Relaxed structures: H2Zn2O3

In H2Zn2O3, every Zn atom was replaced by Ca, Mn or Pb. Each began in the structure of H2Zn2O3, and the atoms and the lattice relaxed within its symmetry.

H2Zn2O3 (P-3m1), relaxed in r2SCAN+rVV10 (VASP):
{"group": "P-3m1", "cell": {"a": 3.099, "c": 7.184}, "sites": [["H", "2d", "1/3", "2/3", 0.5493], ["O", "1a", 0, 0, 0], ["O", "2d", "1/3", "2/3", 0.6839], ["Zn", "2d", "1/3", "2/3", 0.1688]]}

H2Zn2O3 (P-3m1), relaxed in sX-LDA (VASP):
{"group": "P-3m1", "cell": {"a": 3.054, "c": 7.12}, "sites": [["H", "2d", "1/3", "2/3", 0.5507], ["O", "1a", 0, 0, 0], ["O", "2d", "1/3", "2/3", 0.6843], ["Zn", "2d", "1/3", "2/3", 0.1685]]}

H2Zn2O3 (P-3m1), relaxed in LDA (SIESTA):
{"group": "P-3m1", "cell": {"a": 3.054, "c": 6.958}, "sites": [["H", "2d", "1/3", "2/3", 0.5346], ["O", "1a", 0, 0, 0], ["O", "2d", "1/3", "2/3", 0.6771], ["Zn", "2d", "1/3", "2/3", 0.1722]]}

H2Ca2O3 (P-3m1), relaxed in rev-vdW-DF2 (VASP):
{"group": "P-3m1", "cell": {"a": 3.484, "c": 7.968}, "sites": [["Ca", "2d", "1/3", "2/3", 0.173], ["H", "2d", "1/3", "2/3", 0.5561], ["O", "1a", 0, 0, 0], ["O", "2d", "1/3", "2/3", 0.6783]]}

H2Ca2O3 (P-3m1), relaxed in LDA (SIESTA):
{"group": "P-3m1", "cell": {"a": 3.407, "c": 7.683}, "sites": [["Ca", "2d", "1/3", "2/3", 0.1766], ["H", "2d", "1/3", "2/3", 0.5418], ["O", "1a", 0, 0, 0], ["O", "2d", "1/3", "2/3", 0.6701]]}

H2Mn2O3 (P-3m1), spin-polarized, not the ground state, relaxed in r2SCAN+rVV10 (VASP):
{"group": "P-3m1", "cell": {"a": 3.217, "c": 7.387}, "sites": [["H", "2d", "1/3", "2/3", 0.5481], ["Mn", "2d", "1/3", "2/3", 0.1714], ["O", "1a", 0, 0, 0], ["O", "2d", "1/3", "2/3", 0.679]]}

H2Mn2O3 (P-3m1), spin-polarized, not the ground state, relaxed in sX-LDA (VASP):
{"group": "P-3m1", "cell": {"a": 3.194, "c": 7.364}, "sites": [["H", "2d", "1/3", "2/3", 0.5506], ["Mn", "2d", "1/3", "2/3", 0.1713], ["O", "1a", 0, 0, 0], ["O", "2d", "1/3", "2/3", 0.6798]]}

H2Mn2O3 (P-3m1), spin-polarized, not the ground state, relaxed in LDA (SIESTA):
{"group": "P-3m1", "cell": {"a": 3.096, "c": 7.007}, "sites": [["H", "2d", "1/3", "2/3", 0.5343], ["Mn", "2d", "1/3", "2/3", 0.1665], ["O", "1a", 0, 0, 0], ["O", "2d", "1/3", "2/3", 0.6763]]}

H2Pb2O3 (P-3m1), unstable to distortion according to a learned potential, relaxed in rev-vdW-DF2 (VASP):
{"group": "P-3m1", "cell": {"a": 3.798, "c": 8.326}, "sites": [["H", "2d", "1/3", "2/3", 0.5486], ["O", "1a", 0, 0, 0], ["O", "2d", "1/3", "2/3", 0.6662], ["Pb", "2d", "1/3", "2/3", 0.178]]}

H2Pb2O3 (P-3m1), unstable to distortion according to a learned potential, relaxed in r2SCAN+rVV10 (VASP):
{"group": "P-3m1", "cell": {"a": 3.769, "c": 8.207}, "sites": [["H", "2d", "1/3", "2/3", 0.5437], ["O", "1a", 0, 0, 0], ["O", "2d", "1/3", "2/3", 0.6618], ["Pb", "2d", "1/3", "2/3", 0.1798]]}

H2Pb2O3 (P-3m1), unstable to distortion according to a learned potential, relaxed in LDA (SIESTA):
{"group": "P-3m1", "cell": {"a": 3.731, "c": 7.974}, "sites": [["H", "2d", "1/3", "2/3", 0.5316], ["O", "1a", 0, 0, 0], ["O", "2d", "1/3", "2/3", 0.656], ["Pb", "2d", "1/3", "2/3", 0.1824]]}

H2Mn2O3 (P-3m1), held on the lattice of H2Zn2O3, spin-polarized, relaxed in rev-vdW-DF2 (VASP):
{"group": "P-3m1", "cell": {"a": 3.136, "c": 7.271}, "sites": [["H", "2d", "1/3", "2/3", 0.5372], ["Mn", "2d", "1/3", "2/3", 0.1728], ["O", "1a", 0, 0, 0], ["O", "2d", "1/3", "2/3", 0.6719]]}

H2Mn2O3 (P-3m1), held on the lattice of H2Zn2O3, spin-polarized, relaxed in r2SCAN+rVV10 (VASP):
{"group": "P-3m1", "cell": {"a": 3.099, "c": 7.183}, "sites": [["H", "2d", "1/3", "2/3", 0.5307], ["Mn", "2d", "1/3", "2/3", 0.1764], ["O", "1a", 0, 0, 0], ["O", "2d", "1/3", "2/3", 0.6652]]}

H2Mn2O3 (P-3m1), held on the lattice of H2Zn2O3, spin-polarized, relaxed in LDA (SIESTA):
{"group": "P-3m1", "cell": {"a": 3.055, "c": 6.959}, "sites": [["H", "2d", "1/3", "2/3", 0.5305], ["Mn", "2d", "1/3", "2/3", 0.1663], ["O", "1a", 0, 0, 0], ["O", "2d", "1/3", "2/3", 0.6735]]}
